Relaxed structures: P42/mnm IrO2(100) on Pnma SrNbO3(100)

3 cells of IrO2(100) on 1 of SrNbO3(100), with [01-1] along [001]; the film is strained by +4.0% and +3.8% in the plane and −5.3% along its normal. The learned potential PET-MAD placed the film on the substrate, for up to three pairs of terminations. DFT then relaxed up to 6 Å on each side of the interface, with the rest of the substrate held and the rest of the film rigid, and the same atoms of each slab alone.

The interface (18 Ir, 10 Nb, 66 O and 10 Sr atoms), relaxed in r2SCAN+rVV10:
104
Lattice="5.6838 0 0 0 8.0514 0 0 0 40.96" pbc="T T F"
Sr 5.605 6.038 6.798
O 1.275 4.211 7.78
O 1.273 7.862 7.782
O 4.202 4.373 8.012
O 4.206 7.699 8.01
Sr 2.745 2.022 8.646
Nb 5.667 0.027 9.162
O 5.426 2.015 9.154
Nb 5.668 4.01 9.164
Sr 2.745 6.042 9.207
O 0.199 6.037 9.485
O 1.602 0.308 10.465
O 1.603 3.712 10.463
O 4.48 4.084 10.835
O 4.48 7.995 10.832
Sr 0.01 2.014 11.949
O 2.659 6.039 11.928
Nb 2.839 0.031 12.021
Nb 2.839 3.996 12.021
Sr 5.635 6.04 12.088
O 3.044 2.014 12.188
O 1.285 0.128 13.307
O 1.285 3.897 13.307
O 4.127 4.154 13.58
O 4.127 7.923 13.58
Sr 2.84 2.013 14.803
O 0.179 6.039 14.845
Nb 0 0 14.862
O 5.505 2.013 14.88
Nb 0 4.026 14.862
Sr 2.844 6.039 14.922
O 1.625 3.903 16.019
O 1.534 0.154 16.14
O 4.402 4.152 16.359
O 4.338 7.923 16.365
O 2.583 6.052 17.484
O 2.987 2.006 17.701
Nb 2.819 8.015 17.667
Sr 5.596 2.053 17.769
Nb 2.791 4.062 17.783
Sr 5.66 5.942 17.882
O 1.248 3.917 18.743
O 1.27 0.09 18.995
O 4.149 4.322 19.068
O 4.19 7.883 19.114
O 5.018 2.223 20.127
Sr 2.692 1.714 20.419
Nb 5.587 7.883 20.505
O 0.131 5.971 20.788
Nb 4.951 3.961 21.001
O 3.293 5.518 21.376
O 0.998 3.183 21.716
O 4.526 0.52 21.963
Ir 2.818 3.867 22.43
Ir 4.594 6.603 22.506
Ir 0.727 1.243 22.623
O 4.627 4.626 23.064
O 2.46 1.976 23.255
O 0.575 7.454 23.383
O 1.493 4.77 23.911
O 3.395 7.362 23.906
O 5.255 2.115 23.979
Ir 3.588 1.236 24.699
Ir 5.538 3.933 24.721
Ir 1.716 6.587 24.71
O 1.955 0.392 25.507
O 3.811 3.096 25.488
O 0.055 5.779 25.507
O 4.783 0.407 26.022
O 2.901 5.748 26.014
O 0.988 3.088 26.062
Ir 0.76 1.233 26.828
Ir 2.655 3.917 26.83
Ir 4.549 6.607 26.822
O 2.417 2.073 27.622
O 4.312 4.757 27.622
O 0.522 7.441 27.622
O 5.259 2.077 28.148
O 1.47 4.761 28.148
O 3.364 7.445 28.148
Ir 3.597 1.244 28.945
Ir 5.492 3.928 28.945
Ir 1.703 6.612 28.945
O 1.953 0.393 29.785
O 3.848 3.076 29.785
O 0.058 5.76 29.785
O 4.805 0.388 30.227
O 1.016 3.071 30.227
O 2.911 5.755 30.227
Ir 0.751 1.247 31.075
Ir 2.646 3.93 31.075
Ir 4.54 6.614 31.075
O 2.339 2.136 31.976
O 4.233 4.82 31.976
O 0.444 7.503 31.976
O 5.253 2.083 32.362
O 1.464 4.767 32.362
O 3.358 7.451 32.362
Ir 3.562 1.271 33.167
Ir 5.457 3.955 33.167
Ir 1.668 6.639 33.167
O 2.148 0.264 34.109
O 4.042 2.947 34.109
O 0.253 5.631 34.109

The slab of Pnma SrNbO3(100) alone (10 Nb, 30 O and 10 Sr atoms), relaxed in r2SCAN+rVV10:
50
Lattice="5.6838 0 0 0 8.0514 0 0 0 26.88" pbc="T T F"
Sr 5.605 6.038 6.671
O 1.275 4.211 7.654
O 1.273 7.862 7.655
O 4.202 4.373 7.886
O 4.206 7.699 7.883
Sr 2.745 2.022 8.52
Nb 5.667 0.027 9.035
O 5.426 2.015 9.027
Nb 5.668 4.01 9.037
Sr 2.745 6.042 9.08
O 0.199 6.037 9.358
O 1.602 0.308 10.338
O 1.603 3.712 10.337
O 4.48 4.084 10.708
O 4.48 7.995 10.705
Sr 0.01 2.014 11.822
O 2.659 6.039 11.802
Nb 2.839 0.031 11.894
Nb 2.839 3.996 11.895
Sr 5.635 6.04 11.961
O 3.044 2.014 12.061
O 1.285 0.128 13.181
O 1.285 3.897 13.181
O 4.127 4.154 13.453
O 4.127 7.923 13.453
Nb 0 0 14.736
Sr 2.84 2.013 14.676
Nb 0 4.026 14.736
O 0.179 6.039 14.718
O 5.505 2.013 14.753
Sr 2.844 6.039 14.795
O 1.617 0.078 15.962
O 1.617 3.949 15.962
O 4.35 4.107 16.259
O 4.35 7.969 16.259
Sr 5.612 2.012 17.29
Sr 0.136 6.038 17.348
O 2.755 6.039 17.572
O 2.886 2.014 17.72
Nb 2.857 4.052 17.735
Nb 2.857 8.025 17.735
O 0.902 0.138 18.605
O 0.903 3.887 18.606
Nb 4.988 4.09 19.743
Nb 4.987 7.998 19.744
O 3.112 4.063 19.793
O 5.186 6.04 19.79
O 3.111 8.007 19.792
O 5.094 2.011 19.973
Sr 2.008 2.012 20.215

The strained slab of P42/mnm IrO2(100) alone (18 Ir and 36 O atoms), relaxed in r2SCAN+rVV10:
54
Lattice="5.6838 0 0 0 8.0514 0 0 0 25.6" pbc="T T F"
O 4.918 0.299 6.634
O 1.129 2.982 6.633
O 3.024 5.666 6.634
Ir 0.733 1.249 7.529
Ir 2.628 3.933 7.529
Ir 4.522 6.616 7.529
O 2.421 2.067 8.317
O 4.315 4.751 8.318
O 0.526 7.435 8.318
O 5.205 2.109 8.75
O 1.416 4.793 8.75
O 3.311 7.476 8.75
Ir 3.6 1.235 9.623
Ir 5.495 3.919 9.623
Ir 1.705 6.602 9.623
O 1.971 0.378 10.454
O 3.865 3.062 10.454
O 0.076 5.746 10.454
O 4.816 0.375 10.912
O 1.026 3.059 10.912
O 2.921 5.743 10.912
Ir 0.77 1.227 11.744
Ir 2.665 3.911 11.744
Ir 4.559 6.595 11.744
O 2.428 2.065 12.539
O 4.322 4.749 12.539
O 0.533 7.433 12.539
O 5.27 2.069 13.065
O 1.48 4.753 13.065
O 3.375 7.437 13.065
Ir 3.608 1.236 13.862
Ir 5.503 3.92 13.862
Ir 1.713 6.603 13.862
O 1.964 0.385 14.702
O 3.858 3.068 14.702
O 0.069 5.752 14.702
O 4.816 0.38 15.145
O 1.027 3.063 15.145
O 2.921 5.747 15.145
Ir 0.762 1.239 15.992
Ir 2.656 3.922 15.992
Ir 4.551 6.606 15.992
O 2.349 2.128 16.893
O 4.244 4.812 16.893
O 0.455 7.495 16.893
O 5.264 2.075 17.28
O 1.475 4.759 17.28
O 3.369 7.443 17.28
Ir 3.573 1.263 18.084
Ir 5.468 3.947 18.084
Ir 1.678 6.631 18.084
O 2.158 0.256 19.026
O 4.053 2.939 19.026
O 0.264 5.623 19.026

The interface (18 Ir, 10 Nb, 66 O and 10 Sr atoms), relaxed in r2SCAN+rVV10:
104
Lattice="5.6838 0 0 0 8.0514 0 0 0 40.32" pbc="T T F"
O 4.549 4.094 6.869
O 4.548 7.982 6.869
Sr 0.08 2.014 7.697
Nb 3.015 4.044 7.882
Sr 0.088 6.037 7.931
O 2.626 6.039 7.858
Nb 3.015 8.032 7.884
O 2.966 2.013 7.962
O 1.205 0.122 9.086
O 1.206 3.905 9.086
O 3.987 4.153 9.59
O 3.985 7.921 9.592
Sr 2.817 2.01 10.633
Nb 5.682 0.005 10.704
O 5.512 2.014 10.737
Nb 5.682 4.022 10.704
O 0.174 6.039 10.682
Sr 2.819 6.035 10.83
O 1.557 0.128 12.002
O 1.557 3.897 12.002
O 4.399 4.154 12.274
O 4.399 7.923 12.274
Sr 0.002 2.013 13.498
O 2.663 6.039 13.54
Nb 2.842 0 13.557
O 3.021 2.013 13.575
Nb 2.842 4.026 13.557
Sr 5.681 6.039 13.617
O 1.285 0.128 14.84
O 1.285 3.897 14.84
O 4.136 4.114 15.094
O 4.158 7.974 15.074
O 0.132 6.042 16.282
Nb 0.005 0.001 16.394
Sr 2.845 2.009 16.366
O 5.603 2.016 16.435
Nb 5.682 4.025 16.392
Sr 2.893 6.068 16.52
O 1.652 4.064 17.528
O 4.347 7.939 17.83
O 1.499 8.014 17.82
O 4.429 4.163 17.922
O 3.082 2.059 18.785
Sr 0.009 6.058 19.124
Sr 5.628 1.897 19.208
Nb 2.724 3.999 19.248
O 2.973 6.014 19.201
Nb 2.879 0.049 19.39
O 0.884 3.874 19.973
O 4.494 0.328 20.64
O 1.671 0.738 20.584
O 3.141 3.439 21.039
O 1.121 6.176 21.186
Ir 3.143 1.507 21.87
Ir 1.415 4.344 21.909
Ir 5.103 6.882 22.006
O 1.617 2.461 22.731
O 5.358 5.044 22.698
O 3.401 7.707 22.678
O 4.46 2.382 23.107
O 0.738 7.862 23.1
O 2.506 5.089 23.312
Ir 0.4 1.566 24.002
Ir 4.185 4.216 24.029
Ir 2.28 6.935 24.055
O 2.037 0.716 24.849
O 0.132 3.379 24.843
O 3.942 6.071 24.858
O 4.879 0.702 25.291
O 2.984 3.382 25.326
O 1.083 6.083 25.339
Ir 3.236 1.555 26.14
Ir 1.337 4.238 26.141
Ir 5.131 6.923 26.147
O 1.579 2.394 26.939
O 5.368 5.077 26.939
O 3.473 7.761 26.939
O 4.421 2.397 27.465
O 2.526 5.081 27.465
O 0.631 7.765 27.465
Ir 0.399 1.564 28.262
Ir 4.188 4.248 28.262
Ir 2.293 6.932 28.262
O 2.043 0.713 29.102
O 0.148 3.397 29.102
O 3.937 6.081 29.102
O 4.875 0.708 29.545
O 2.98 3.392 29.545
O 1.085 6.076 29.545
Ir 3.245 1.567 30.392
Ir 1.35 4.251 30.392
Ir 5.139 6.935 30.392
O 1.657 2.456 31.293
O 5.446 5.14 31.293
O 3.552 7.824 31.293
O 4.427 2.404 31.679
O 2.532 5.088 31.679
O 0.637 7.771 31.679
Ir 0.434 1.592 32.484
Ir 4.223 4.276 32.484
Ir 2.328 6.959 32.484
O 1.848 0.584 33.426
O 5.637 3.268 33.426
O 3.743 5.952 33.426

The slab of Pnma SrNbO3(100) alone (10 Nb, 30 O and 10 Sr atoms), relaxed in r2SCAN+rVV10:
50
Lattice="5.6838 0 0 0 8.0514 0 0 0 26.88" pbc="T T F"
O 4.549 4.094 6.75
O 4.548 7.982 6.75
Sr 0.08 2.014 7.578
O 2.626 6.039 7.74
O 2.966 2.013 7.844
Nb 3.015 4.044 7.764
Sr 0.088 6.037 7.812
Nb 3.015 8.032 7.765
O 1.205 0.122 8.967
O 1.206 3.905 8.967
O 3.987 4.153 9.472
O 3.985 7.921 9.473
Sr 2.817 2.01 10.515
Nb 5.682 0.005 10.585
O 5.512 2.014 10.618
Nb 5.682 4.022 10.586
O 0.174 6.039 10.564
Sr 2.819 6.035 10.712
O 1.557 0.128 11.884
O 1.557 3.897 11.884
O 4.399 4.154 12.156
O 4.399 7.923 12.156
Nb 2.842 0 13.439
Sr 0.002 2.013 13.379
Nb 2.842 4.026 13.439
O 2.663 6.039 13.421
O 3.021 2.013 13.456
Sr 5.681 6.039 13.498
O 1.285 0.128 14.722
O 1.285 3.897 14.722
O 4.136 4.135 15
O 4.136 7.942 15
Sr 2.887 2.013 16.189
Nb 0.026 0.003 16.294
O 5.555 2.013 16.343
Nb 0.026 4.022 16.294
O 0.148 6.039 16.297
Sr 2.885 6.039 16.325
O 1.72 0.079 17.394
O 1.72 3.947 17.394
O 4.471 4.104 17.904
O 4.472 7.973 17.905
Nb 2.689 0.013 19.089
O 3.01 2.013 19.083
Sr 5.609 2.013 19.078
Nb 2.689 4.015 19.09
O 2.859 6.039 19.064
Sr 5.631 6.039 19.166
O 1.129 0.03 20.075
O 1.129 3.996 20.075
